Relaxed surfaces of PdS (P42/m)

Miller indices refer to the conventional cell with roughly a = 6.4 Å, c = 6.6 Å. A slab's termination, or an adsorbate's site, needn't be the most stable one. Unless it was free, the lattice is the bulk crystal's, which may come from another functional.

A (111) slab (24 Pd and 24 S atoms), relaxed in r2SCAN with the first 16 atoms held:
48
Lattice="9.1558 0 0 4.5779 8.0617 0 0 0 24.9953" pbc="T T F"
Pd 6.867 6.893 10.908
S 6.871 4.643 11.497
S 5.104 0.311 11.934
S 8.63 0.316 11.927
Pd 10.121 2.149 11.943
Pd 4.578 4.228 11.85
Pd 10.413 6.141 11.998
S 11.44 4.046 12.363
Pd 6.867 1.563 12.792
S 6.871 7.142 13.221
Pd 3.613 0.977 13.642
Pd 7.899 5.046 13.586
S 5.104 2.81 13.658
S 8.63 2.815 13.651
Pd 4.578 6.959 13.734
S 11.44 6.544 14.087
Pd 5.825 1.283 7.507
S 11.419 7.303 7.699
S 9.663 2.815 8.12
S 4.225 2.924 8.115
Pd 9.245 6.901 8.346
Pd 5.633 4.73 8.414
Pd 1.204 0.685 8.48
S 6.901 6.673 8.54
Pd 11.437 4.136 8.906
S 6.856 1.691 9.532
Pd 8.174 3.564 9.788
Pd 12.491 7.677 9.774
S 9.732 5.306 9.878
S 3.99 5.418 9.865
Pd 4.558 1.578 10.055
S 2.316 1.101 10.402
Pd 11.431 4.267 14.681
S 2.27 2.009 15.186
Pd 9.192 1.556 15.58
Pd 5.787 3.5 15.73
S 5.171 5.765 15.713
S 8.609 5.781 15.753
Pd 10.128 7.63 15.88
S 6.934 1.52 16.185
Pd 6.875 6.999 16.668
Pd 3.365 2.421 17.118
Pd 9.165 3.976 17.116
S 11.446 4.524 17.051
Pd 12.704 6.475 17.153
S 0.451 0.185 17.441
S 4.03 0.28 17.503
S 7.073 3.068 17.646
